Relaxed crystal structures

Fe5Al4Si (P4/mmm), no spin, relaxed in r2SCAN:
{"group": "P4/mmm", "cell": {"a": 2.811, "c": 14.167}, "sites": [["Fe", "1a", 0, 0, 0], ["Fe", "2g", 0, 0, 0.2031], ["Fe", "2g", 0, 0, 0.4085], ["Si", "1d", 0.5, 0.5, 0.5], ["Al", "2h", 0.5, 0.5, 0.1014], ["Al", "2h", 0.5, 0.5, 0.3036]]}

ZrFe5Si3 (P21/m), relaxed in r2SCAN:
{"group": "P2_1/m", "cell": {"a": 6.502, "b": 3.799, "c": 9.435, "beta": 98.22}, "sites": [["Zr", "2e", 0.6786, 0.25, 0.2918], ["Fe", "2e", 0.1788, 0.25, 0.2276], ["Fe", "2e", 0.5926, 0.25, 0.5948], ["Fe", "2e", 0.9556, 0.25, 0.5744], ["Fe", "2e", 0.886, 0.25, 0.0216], ["Fe", "2e", 0.3691, 0.25, -0.0016], ["Si", "2e", 0.0611, 0.25, 0.8179], ["Si", "2e", 0.6125, 0.25, 0.8323], ["Si", "2e", 0.2672, 0.25, 0.4805]]}
